Relaxed structures from a DFT study of N on Si's site next to Zn on Si's site in Si (Fd-3m)

They can include metastable forms and reference structures, such as a clean host or a free molecule. Learned potentials proposed many of the starting structures, and made any amorphous part.

A periodic cell (NSi254Zn, net moment 1 μB), relaxed in HSE06:
256
Lattice="-10.8781 10.8781 10.8781 10.8781 -10.8781 10.8781 10.8781 10.8781 -10.8781" pbc="T T T"
Si 9.523 9.522 -9.52
Si 10.876 8.156 -8.157
Si 8.16 10.878 -8.161
Si 9.517 6.795 -6.796
Si 6.8 9.519 -6.798
Si 13.613 8.124 -5.472
Si 5.439 5.424 -5.424
Si 8.161 8.157 -5.439
Si 5.44 10.882 -5.438
Si 4.077 4.057 -4.055
Si 9.51 4.074 -4.073
Si 6.8 6.794 -4.075
Si 12.236 6.8 -4.089
Si 4.08 9.519 -4.079
Si 9.561 9.517 -4.122
Si 6.805 12.24 -4.081
Si 4.081 15.002 -4.033
Si 5.431 2.683 -2.679
Si 10.862 2.711 -2.71
Si 2.72 5.443 -2.721
Si 8.151 5.428 -2.711
Si 13.592 5.437 -2.727
Si 5.441 8.159 -2.72
Si 10.878 8.153 -2.725
Si 2.72 10.88 -2.719
Si 8.185 10.876 -2.746
Si 5.44 13.601 -2.715
Si 2.731 16.389 -2.642
Si 14.957 1.362 -1.363
Si 20.382 1.371 -1.369
Si 12.23 4.075 -1.362
Si 4.081 6.8 -1.357
Si 9.514 6.793 -1.361
Si 6.814 9.519 -1.374
Si 4.08 12.237 -1.358
Si 4.049 1.319 -1.311
Si 9.498 1.349 -1.344
Si 6.789 4.065 -1.348
Si 1.37 14.977 -1.344
Si 10.878 -0.002 0.005
Si 16.315 0 0.001
Si 2.703 2.735 -0.013
Si 8.088 2.652 0.014
Si 13.597 2.721 -0.002
Si 5.436 5.437 0.005
Si 10.853 5.415 0.001
Si 2.719 8.16 0.001
Si 8.159 8.157 -0.002
Si 13.592 8.152 -0.005
Si 5.445 10.876 -0.006
Si 2.721 13.597 0.005
Si 0.067 16.387 0.014
Si 5.154 -0.173 0.187
N 3.899 -1.18 1.184
Si 1.399 1.32 1.331
Si 14.956 -1.361 1.363
Si 9.517 -1.347 1.371
Si 6.7 1.262 1.386
Si 12.24 1.365 1.362
Si 17.675 1.361 1.36
Si 9.48 4.041 1.361
Si -1.34 4.059 1.356
Si 4.075 4.074 1.358
Si 14.958 4.082 1.358
Si 1.358 6.8 1.36
Si 6.799 6.798 1.363
Si 12.226 6.786 1.355
Si 4.08 9.519 1.363
Si 9.521 9.517 1.356
Si 1.354 12.236 1.362
Si 6.797 12.236 1.36
Si -1.322 14.995 1.361
Si 4.066 14.959 1.372
Si 1.456 17.775 1.386
Si 2.892 -0.174 2.436
Zn 5.245 -2.526 2.607
Si 10.879 -2.716 2.72
Si 16.316 -2.724 2.725
Si 8.184 0.034 2.74
Si 13.6 0.01 2.727
Si 0.034 2.685 2.713
Si 5.441 2.721 2.721
Si 10.895 2.74 2.723
Si 16.317 2.723 2.721
Si -2.707 5.426 2.719
Si 2.719 5.437 2.717
Si 8.16 5.437 2.723
Si 13.604 5.448 2.719
Si -0.004 8.158 2.721
Si 5.443 8.159 2.725
Si 10.879 8.156 2.719
Si 2.709 10.875 2.727
Si 8.16 10.876 2.717
Si -0.021 13.58 2.723
Si 5.435 13.597 2.72
Si -2.718 16.315 2.723
Si 2.685 16.291 2.741
Si 1.464 -1.387 3.971
Si 6.815 -1.345 4.001
Si 4.106 1.255 3.971
Si 4.063 17.661 4.002
Si 9.523 -4.072 4.087
Si 14.958 -4.089 4.088
Si 12.239 -1.354 4.081
Si -1.344 1.35 4.072
Si 9.544 1.392 4.079
Si 14.956 1.378 4.095
Si -4.074 4.076 4.082
Si 1.369 4.063 4.071
Si 6.802 4.08 4.082
Si 12.25 4.098 4.086
Si -1.357 6.793 4.082
Si 4.078 6.797 4.08
Si 9.525 6.798 4.085
Si -4.083 9.513 4.082
Si 1.341 9.519 4.095
Si 6.808 9.517 4.088
Si -1.379 12.225 4.086
Si 4.073 12.237 4.081
Si 9.516 12.236 4.078
Si 1.327 14.931 4.079
Si -4.08 14.95 4.085
Si 6.791 14.953 4.087
Si 10.881 -5.438 5.438
Si 8.136 -2.701 5.405
Si 13.598 -2.718 5.437
Si 0.073 -0.015 5.365
Si 5.472 -0.018 5.406
Si 10.879 0.009 5.441
Si 2.734 2.646 5.365
Si -2.708 2.714 5.436
Si 8.166 2.726 5.443
Si -5.436 5.44 5.445
Si 0.005 5.427 5.436
Si 5.44 5.436 5.439
Si -2.721 8.155 5.445
Si 2.715 8.157 5.44
Si -5.442 10.873 5.445
Si 5.437 10.877 5.437
Si 10.877 10.876 5.437
Si 2.71 13.596 5.441
Si 8.156 13.595 5.438
Si -0.007 16.309 5.443
Si 13.602 2.75 5.468
Si 10.889 5.448 5.453
Si 8.173 8.158 5.454
Si -0.031 10.873 5.467
Si -2.729 13.586 5.453
Si 9.513 -6.794 6.793
Si 6.792 -4.073 6.772
Si 12.239 -4.076 6.797
Si 4.092 -1.373 6.757
Si 9.509 -1.36 6.783
Si 1.374 1.345 6.775
Si 6.797 1.36 6.789
Si 12.24 1.37 6.805
Si 4.08 4.036 6.756
Si -1.358 4.077 6.801
Si 9.523 4.087 6.805
Si -4.079 6.798 6.804
Si 1.357 6.792 6.797
Si 6.803 6.797 6.803
Si 12.249 6.81 6.819
Si -6.803 9.522 6.81
Si -1.405 9.516 6.845
Si 4.078 9.517 6.799
Si 9.54 9.52 6.823
Si -4.091 12.226 6.819
Si 1.349 12.235 6.805
Si 6.795 12.237 6.797
Si 4.079 14.966 6.783
Si 8.149 -5.43 8.143
Si 5.438 -2.72 8.144
Si 2.734 -0.015 8.134
Si 0.009 2.71 8.144
Si 2.722 5.412 8.132
Si 10.87 -8.151 8.152
Si 10.873 -2.716 8.15
Si 8.16 0.004 8.151
Si 5.444 2.719 8.152
Si 10.886 2.735 8.168
Si -2.721 5.44 8.166
Si 8.169 5.446 8.167
Si -5.438 8.157 8.165
Si -0.003 8.157 8.163
Si 5.438 8.156 8.158
Si 10.914 8.166 8.199
Si -2.792 10.866 8.236
Si 2.718 10.877 8.159
Si 8.153 10.877 8.157
Si 5.435 13.603 8.15
Si 6.795 -6.792 9.509
Si 12.226 -6.785 9.509
Si 4.077 -4.078 9.509
Si 9.511 -4.076 9.509
Si 1.365 -1.362 9.505
Si 6.797 -1.358 9.509
Si 12.235 -1.36 9.516
Si -1.355 1.36 9.511
Si 4.081 1.354 9.505
Si 9.522 1.367 9.516
Si -4.083 4.083 9.525
Si 1.359 4.074 9.511
Si 6.804 4.083 9.516
Si -1.364 6.802 9.524
Si 4.078 6.783 9.504
Si 9.532 6.808 9.53
Si 1.36 9.517 9.52
Si 6.797 9.516 9.521
Si -6.782 6.912 9.627
Si -9.478 9.548 9.567
Si -4.192 9.501 9.627
Si 10.862 -10.862 10.865
Si 8.152 -8.152 10.875
Si 5.437 -5.436 10.872
Si 10.871 -5.433 10.875
Si 8.155 -2.718 10.872
Si 0.004 -0.002 10.871
Si 5.445 0.005 10.873
Si 10.876 0 10.876
Si -2.721 2.722 10.88
Si 2.721 2.715 10.871
Si 8.182 2.744 10.879
Si -5.447 5.45 10.902
Si -0.002 5.44 10.879
Si 5.44 5.438 10.876
Si -2.73 8.166 10.901
Si 2.722 8.152 10.872
Si 8.16 8.161 10.883
Si -7.987 8.443 11.065
Si 6.806 -4.087 12.235
Si 4.082 -1.363 12.233
Si 9.515 -1.361 12.236
Si 1.36 1.359 12.234
Si 6.811 1.371 12.233
Si -1.364 4.083 12.24
Si 4.08 4.076 12.234
Si -4.058 6.779 12.231
Si 1.361 6.8 12.238
Si 6.799 6.798 12.24
Si 5.443 -2.725 13.595
Si 2.722 -0.003 13.596
Si 8.149 -0.007 13.597
Si -0.001 2.72 13.599
Si 5.441 2.717 13.597
Si -2.727 5.446 13.622
Si 2.721 5.437 13.595
Si 4.084 -4.076 14.96
Si 1.362 -1.362 14.957
Si 4.081 1.357 14.957
Si 1.362 4.08 14.956
Si 2.724 -2.717 16.323
Si 2.721 2.72 16.315
Si -5.459 5.462 16.283
Si 1.35 1.369 17.667
Si 2.704 0.015 19.03

A periodic cell (NSi254Zn, charge -1), relaxed in HSE06:
256
Lattice="-10.8781 10.8781 10.8781 10.8781 -10.8781 10.8781 10.8781 10.8781 -10.8781" pbc="T T T"
Si 9.517 9.516 -9.518
Si 8.158 10.879 -8.158
Si 12.231 9.51 -6.796
Si 8.144 8.153 -5.448
Si 13.595 8.159 -5.433
Si 5.453 10.881 -5.424
Si 5.432 16.305 -5.42
Si 6.791 6.785 -4.089
Si 12.23 6.796 -4.076
Si 4.081 9.519 -4.079
Si 9.505 9.512 -4.09
Si 4.085 14.947 -4.066
Si 6.827 12.234 -4.05
Si 16.315 2.724 -2.715
Si 8.153 5.434 -2.725
Si 13.601 5.441 -2.718
Si 5.441 8.154 -2.724
Si 10.859 8.165 -2.732
Si 2.719 10.879 -2.719
Si 8.203 10.876 -2.677
Si 5.444 13.589 -2.706
Si 14.954 1.363 -1.359
Si 20.392 1.362 -1.355
Si 1.358 4.083 -1.355
Si 6.791 4.069 -1.373
Si 12.23 4.083 -1.363
Si 4.078 6.787 -1.372
Si 9.516 6.792 -1.366
Si 6.804 9.515 -1.359
Si 12.23 9.487 -1.364
Si 4.08 12.234 -1.354
Si 14.931 6.815 -1.344
Si 0.001 -0.001 0
Si 2.721 2.718 0
Si 8.144 2.711 -0.005
Si 13.595 2.726 0
Si 5.441 5.434 -0.005
Si 10.859 5.426 0.007
Si 2.717 8.15 -0.008
Si 8.162 8.155 -0.003
Si 13.56 8.165 0.006
Si 5.441 10.874 0.002
Si 2.716 13.612 -0.015
Si 0.008 16.331 -0.005
Si 12.23 6.795 1.328
Si 9.517 -1.359 1.358
Si 1.364 1.355 1.362
Si 6.792 1.356 1.359
Si 12.231 1.362 1.352
Si 17.675 1.363 1.362
Si -1.358 4.077 1.365
Si 4.081 4.08 1.36
Si 9.505 4.069 1.353
Si 14.956 4.09 1.361
Si 1.356 6.8 1.362
Si 6.804 6.799 1.356
Si 4.078 9.513 1.354
Si 9.524 9.515 1.357
Si 1.357 12.244 1.352
Si 6.803 12.234 1.363
Si -1.35 14.97 1.353
Si 4.079 14.958 1.358
Si 1.364 17.683 1.359
Si 10.879 -2.719 2.718
Si 2.724 -0.005 2.723
Si 8.158 0.001 2.72
Si 13.602 0.004 2.715
Si 0.003 2.716 2.72
Si 5.453 2.734 2.722
Si 10.879 2.725 2.718
Si 16.317 2.726 2.722
Si 2.719 5.439 2.72
Si 8.203 5.482 2.718
Si 13.602 5.464 2.714
Si -0.007 8.159 2.722
Si 5.441 8.161 2.715
Si 10.991 8.265 2.692
Si 2.716 10.873 2.715
Si 8.169 10.881 2.722
Si -0.006 13.597 2.718
Si 5.439 13.596 2.718
Si 2.718 16.317 2.72
Si -0.015 19.022 2.722
Si 4.076 -4.078 4.083
Si 9.514 -4.074 4.081
Si 6.797 -1.357 4.083
Si 12.242 -1.358 4.075
Si 17.671 -1.361 4.075
Si -1.357 1.358 4.084
Si 4.087 1.366 4.082
Si 9.521 1.364 4.078
Si 14.965 1.362 4.086
Si -4.077 4.083 4.087
Si 1.361 4.077 4.084
Si 6.827 4.109 4.075
Si 12.249 4.092 4.068
Si -1.363 6.796 4.087
Si 4.08 6.805 4.075
Si 9.596 6.876 4.061
Si -4.076 9.487 4.087
Si 1.357 9.51 4.086
Si 6.803 9.522 4.076
Si -1.373 12.226 4.068
Si 4.077 12.233 4.075
Si 1.355 14.955 4.078
Si -1.39 17.649 4.075
Si 5.437 -5.435 5.444
Si 10.869 -5.428 5.448
Si 8.154 -2.717 5.444
Si 13.599 -2.719 5.438
Si 0.001 -0.002 5.444
Si 5.439 0.003 5.445
Si 10.881 0.001 5.435
Si -2.714 2.719 5.448
Si 2.721 2.718 5.444
Si 8.164 2.729 5.438
Si 13.599 2.725 5.438
Si 0 5.434 5.448
Si 5.444 5.453 5.43
Si 10.893 5.462 5.423
Si 8.177 8.167 5.427
Si -0.006 10.876 5.438
Si 5.439 10.877 5.438
Si -2.743 13.582 5.423
Si 2.719 13.594 5.435
Si 8.147 13.607 5.448
Si -0.009 16.312 5.438
Si 2.716 8.144 5.454
Si -2.707 8.165 5.458
Si 12.255 6.876 6.72
Si -4.157 12.22 6.72
Si 9.509 -6.79 6.807
Si 6.789 -4.07 6.809
Si 12.236 -4.074 6.803
Si 4.078 -1.358 6.809
Si 9.52 -1.355 6.797
Si 1.371 1.348 6.811
Si 6.801 1.367 6.802
Si 12.239 1.364 6.796
Si -1.349 4.068 6.816
Si 4.085 4.092 6.788
Si 9.529 4.097 6.787
Si -4.073 6.792 6.801
Si 1.364 6.771 6.828
Si 6.812 6.807 6.789
Si -1.35 9.512 6.812
Si 4.079 9.516 6.799
Si 9.55 9.527 6.767
Si 1.355 12.236 6.796
Si 6.794 12.24 6.803
Si -1.378 14.946 6.787
Si 4.074 14.955 6.797
Si 13.595 -5.458 8.139
Si 5.432 2.739 8.146
Si 13.599 5.482 8.114
Si 10.89 8.167 8.14
Si -2.763 10.876 8.114
Si 8.177 10.88 8.139
Si -5.448 13.586 8.14
Si 10.869 -8.149 8.17
Si 8.151 -5.432 8.166
Si 5.433 -2.714 8.179
Si 10.873 -2.717 8.163
Si 2.724 -0.005 8.183
Si 8.157 -0.004 8.16
Si 0.015 2.704 8.182
Si 10.878 2.729 8.153
Si -2.715 5.434 8.164
Si 2.721 5.394 8.201
Si 8.163 5.444 8.153
Si -5.436 8.155 8.155
Si 0.008 8.153 8.172
Si 5.444 8.157 8.154
Si 2.718 10.879 8.159
Si -0.009 13.597 8.153
Si 6.789 -6.788 9.528
Si 9.507 -4.07 9.528
Si 12.234 -1.357 9.519
Si 6.783 -1.334 9.534
Si 4.11 1.367 9.514
Si 9.515 1.367 9.515
Si -4.066 4.069 9.526
Si 6.805 4.082 9.512
Si 12.242 4.109 9.49
Si -6.795 6.799 9.513
Si -1.35 6.785 9.526
Si 4.083 6.794 9.519
Si 9.528 6.807 9.505
Si -9.515 9.522 9.513
Si -4.08 9.515 9.513
Si 1.364 9.517 9.524
Si 6.811 9.519 9.506
Si -6.803 12.234 9.513
Si -1.39 12.234 9.49
Si -1.282 1.342 9.595
Si 1.377 4.001 9.595
Si 8.154 -8.154 10.88
Si 5.433 -5.419 10.884
Si 10.873 -5.435 10.88
Si 8.138 -2.714 10.884
Si 5.433 0.037 10.884
Si 10.871 0.003 10.878
Si -2.701 2.708 10.887
Si 8.171 2.739 10.885
Si -5.434 5.434 10.876
Si 0.012 5.421 10.887
Si 5.442 5.435 10.875
Si -8.155 8.161 10.876
Si -2.715 8.154 10.876
Si 2.724 8.156 10.88
Si 8.163 8.157 10.873
Si -5.442 10.874 10.876
Si -0.015 10.881 10.863
Si 5.447 10.88 10.87
Si 0.113 -0.028 10.985
Si 2.747 2.606 10.985
Zn 4.1 -1.381 12.216
Si 9.508 -1.358 12.239
Si 6.803 1.367 12.206
Si -1.328 4.047 12.246
Si 4.082 4.074 12.235
Si -4.067 6.787 12.238
Si 1.363 6.794 12.241
Si 6.798 6.794 12.234
Si -6.793 9.513 12.239
Si 4.085 9.52 12.232
Si 6.783 -4.063 12.264
Si 1.539 1.18 12.539
Si 8.157 -5.437 13.594
Si 5.433 -2.713 13.635
Si 8.134 -0.005 13.592
Si 5.332 2.606 13.57
Si 0.038 2.681 13.618
Si -2.701 5.42 13.6
Si 2.717 5.428 13.6
Si 8.115 5.394 13.596
Si -5.431 8.15 13.599
Si 5.436 8.156 13.593
N 2.476 0.243 13.841
Si 1.539 -1.059 14.777
Si 3.778 1.18 14.777
Si 6.721 4.001 14.939
Si 4.11 -4.083 14.965
Si -1.369 1.375 14.972
Si -4.084 4.083 14.959
Si 1.345 4.088 14.972
Si 4.075 6.794 14.954
Si 2.747 -2.613 16.204
Si 5.332 -0.028 16.204
Si 0.038 0.021 16.279
Si 2.699 2.681 16.279
Si 5.43 5.421 16.305
Si 4.07 4.047 17.645
Si 4.082 -1.363 17.671
Si 1.345 1.375 17.685
Si 2.717 0.002 19.026

A periodic cell (NSi254Zn, net moment 1 μB), relaxed in DD-r2SCAN (8.5% exact exchange):
256
Lattice="-10.8755 10.8755 10.8755 10.8755 -10.8755 10.8755 10.8755 10.8755 -10.8755" pbc="T T T"
Si 9.52 9.521 -9.518
Si 10.873 8.155 -8.156
Si 9.514 6.795 -6.795
Si 6.797 9.518 -6.797
Si 13.608 8.127 -5.47
Si 5.436 5.424 -5.423
Si 8.158 8.156 -5.439
Si 5.437 10.88 -5.437
Si 4.075 4.057 -4.055
Si 9.507 4.074 -4.073
Si 6.797 6.794 -4.074
Si 12.232 6.799 -4.089
Si 4.078 9.518 -4.079
Si 9.557 9.516 -4.121
Si 6.802 12.238 -4.081
Si 4.079 14.999 -4.033
Si 5.428 2.684 -2.679
Si 10.858 2.711 -2.71
Si 8.148 5.428 -2.711
Si 13.588 5.437 -2.727
Si 5.438 8.158 -2.72
Si 10.874 8.152 -2.725
Si 2.718 10.878 -2.719
Si 8.181 10.874 -2.745
Si 5.437 13.599 -2.715
Si 2.729 16.386 -2.643
Si 14.953 1.362 -1.362
Si 20.377 1.371 -1.369
Si 12.226 4.075 -1.362
Si 4.078 6.799 -1.358
Si 9.511 6.793 -1.362
Si 6.811 9.518 -1.374
Si 4.077 12.236 -1.358
Si 4.05 1.319 -1.311
Si 9.495 1.35 -1.345
Si 6.787 4.065 -1.348
Si 1.369 14.975 -1.345
Si 10.874 -0.001 0.005
Si 16.31 0.001 0.001
Si 2.701 2.734 -0.013
Si 8.086 2.653 0.013
Si 13.593 2.722 -0.002
Si 5.433 5.437 0.004
Si 10.849 5.415 0
Si 2.717 8.159 0.001
Si 8.156 8.156 -0.002
Si 13.588 8.151 -0.005
Si 5.443 10.874 -0.006
Si 2.719 13.595 0.005
Si 0.065 16.383 0.013
Si 5.153 -0.173 0.187
N 3.895 -1.177 1.181
Si 1.398 1.32 1.332
Si 14.952 -1.36 1.363
Si 9.512 -1.347 1.37
Si 6.697 1.264 1.384
Si 12.235 1.365 1.361
Si 17.67 1.362 1.359
Si 9.477 4.042 1.361
Si -1.341 4.06 1.356
Si 4.073 4.074 1.358
Si 14.953 4.082 1.358
Si 1.356 6.799 1.359
Si 6.796 6.797 1.362
Si 12.222 6.786 1.355
Si 4.078 9.518 1.363
Si 9.518 9.515 1.356
Si 1.353 12.234 1.361
Si 6.794 12.234 1.359
Si -1.324 14.992 1.361
Si 4.065 14.957 1.37
Si 1.455 17.772 1.384
Si 2.892 -0.174 2.436
Zn 5.283 -2.565 2.638
Si 10.874 -2.714 2.719
Si 16.311 -2.722 2.724
Si 8.179 0.033 2.739
Si 13.595 0.01 2.726
Si 19.032 0.001 2.716
Si 0.032 2.686 2.711
Si 5.439 2.721 2.72
Si 10.89 2.74 2.722
Si 16.312 2.723 2.72
Si -2.708 5.426 2.718
Si 2.718 5.437 2.716
Si 8.156 5.437 2.722
Si 13.599 5.447 2.719
Si -0.005 8.157 2.72
Si 5.44 8.158 2.724
Si 10.876 8.156 2.718
Si 2.708 10.874 2.726
Si 8.157 10.875 2.716
Si -0.021 13.579 2.722
Si 5.433 13.595 2.719
Si -2.719 16.313 2.722
Si 2.685 16.29 2.739
Si 1.462 -1.384 3.97
Si 6.811 -1.342 4.004
Si 4.102 1.257 3.97
Si 4.061 17.658 4.005
Si 9.518 -4.07 4.084
Si 14.953 -4.087 4.086
Si 12.235 -1.353 4.079
Si -1.345 1.351 4.07
Si 9.539 1.391 4.077
Si 14.952 1.378 4.094
Si -4.075 4.076 4.081
Si 1.367 4.063 4.07
Si 6.799 4.08 4.081
Si 12.245 4.097 4.085
Si -1.358 6.793 4.081
Si 4.076 6.797 4.079
Si 9.521 6.798 4.084
Si 1.34 9.517 4.094
Si 6.805 9.516 4.086
Si -1.379 12.224 4.085
Si 4.071 12.235 4.079
Si 9.513 12.234 4.077
Si -4.08 14.948 4.084
Si 1.327 14.93 4.077
Si 6.789 14.952 4.084
Si 10.876 -5.435 5.436
Si 8.133 -2.699 5.405
Si 13.593 -2.716 5.436
Si 0.07 -0.014 5.364
Si 5.467 -0.014 5.406
Si 10.875 0.01 5.439
Si 2.732 2.648 5.364
Si -2.709 2.714 5.434
Si 8.163 2.727 5.441
Si -5.436 5.44 5.443
Si 0.004 5.427 5.434
Si 5.438 5.436 5.437
Si -2.722 8.154 5.443
Si 2.714 8.157 5.439
Si -5.442 10.872 5.443
Si 5.435 10.876 5.436
Si 10.874 10.875 5.436
Si 2.708 13.594 5.439
Si 8.153 13.594 5.436
Si -0.009 16.307 5.441
Si 13.598 2.75 5.465
Si 10.885 5.448 5.451
Si 8.17 8.158 5.452
Si -0.032 10.872 5.465
Si -2.73 13.585 5.451
Si 9.51 -6.791 6.791
Si 6.789 -4.071 6.77
Si 12.234 -4.075 6.795
Si 4.09 -1.372 6.757
Si 9.507 -1.359 6.782
Si 1.372 1.346 6.773
Si 6.795 1.361 6.787
Si 12.236 1.371 6.803
Si 4.078 4.037 6.754
Si -1.359 4.077 6.798
Si 9.52 4.087 6.802
Si -4.079 6.797 6.802
Si 1.356 6.792 6.795
Si 6.8 6.797 6.801
Si 12.245 6.81 6.817
Si -6.803 9.521 6.808
Si -1.406 9.515 6.842
Si 4.076 9.516 6.797
Si 9.537 9.519 6.82
Si -4.091 12.225 6.817
Si 1.348 12.233 6.803
Si 6.793 12.235 6.795
Si 4.077 14.962 6.782
Si 8.146 -5.428 8.141
Si 5.436 -2.718 8.142
Si 10.869 -2.714 8.149
Si 2.731 -0.013 8.133
Si 8.156 0.005 8.149
Si 0.008 2.711 8.142
Si 2.72 5.413 8.131
Si 5.432 13.6 8.149
Si 10.867 -8.148 8.15
Si 13.593 -5.433 8.155
Si 5.442 2.719 8.15
Si 10.883 2.735 8.165
Si -2.721 5.439 8.163
Si 8.166 5.446 8.164
Si -5.438 8.157 8.164
Si -0.005 8.156 8.161
Si 5.436 8.155 8.156
Si 10.91 8.166 8.196
Si -2.792 10.865 8.233
Si 2.716 10.876 8.157
Si 8.151 10.876 8.155
Si 6.793 -6.79 9.507
Si 12.223 -6.783 9.507
Si 4.075 -4.076 9.507
Si 9.508 -4.074 9.507
Si 1.363 -1.361 9.503
Si 6.794 -1.357 9.507
Si 12.231 -1.359 9.513
Si -1.356 1.361 9.508
Si 4.079 1.355 9.503
Si 9.518 1.367 9.514
Si -4.083 4.083 9.522
Si 1.357 4.074 9.508
Si 6.801 4.083 9.514
Si -1.365 6.802 9.522
Si 4.076 6.783 9.502
Si 9.529 6.807 9.527
Si 1.358 9.516 9.517
Si 6.794 9.515 9.518
Si -6.782 6.91 9.624
Si -9.476 9.544 9.564
Si -4.191 9.5 9.624
Si 10.86 -10.859 10.863
Si 8.149 -8.15 10.872
Si 5.435 -5.434 10.87
Si 10.868 -5.431 10.872
Si 8.152 -2.716 10.87
Si 0.003 -0.001 10.868
Si 5.442 0.006 10.87
Si 10.872 0.001 10.873
Si -2.722 2.722 10.877
Si 2.719 2.716 10.868
Si 8.179 2.744 10.876
Si -0.004 5.44 10.877
Si 5.438 5.438 10.873
Si -5.445 5.451 10.898
Si -2.732 8.163 10.898
Si 2.72 8.151 10.869
Si 8.157 8.16 10.88
Si -7.984 8.441 11.063
Si 6.803 -4.085 12.232
Si 4.08 -1.361 12.23
Si 9.511 -1.36 12.233
Si 1.359 1.36 12.231
Si 6.808 1.372 12.231
Si -1.366 4.084 12.237
Si 4.078 4.076 12.231
Si -4.068 6.786 12.23
Si 1.36 6.8 12.235
Si 6.797 6.797 12.237
Si 5.441 -2.723 13.592
Si 2.72 -0.001 13.593
Si 8.147 -0.005 13.594
Si -0.002 2.721 13.596
Si 5.438 2.718 13.593
Si -2.731 5.45 13.613
Si 2.719 5.437 13.592
Si 4.082 -4.074 14.956
Si 1.361 -1.36 14.954
Si 6.792 -1.364 14.956
Si 4.079 1.358 14.954
Si 1.36 4.081 14.953
Si 2.722 -2.715 16.319
Si 2.719 2.72 16.311
Si -5.458 5.461 16.28
Si 1.35 1.369 17.664
Si 2.703 0.015 19.027
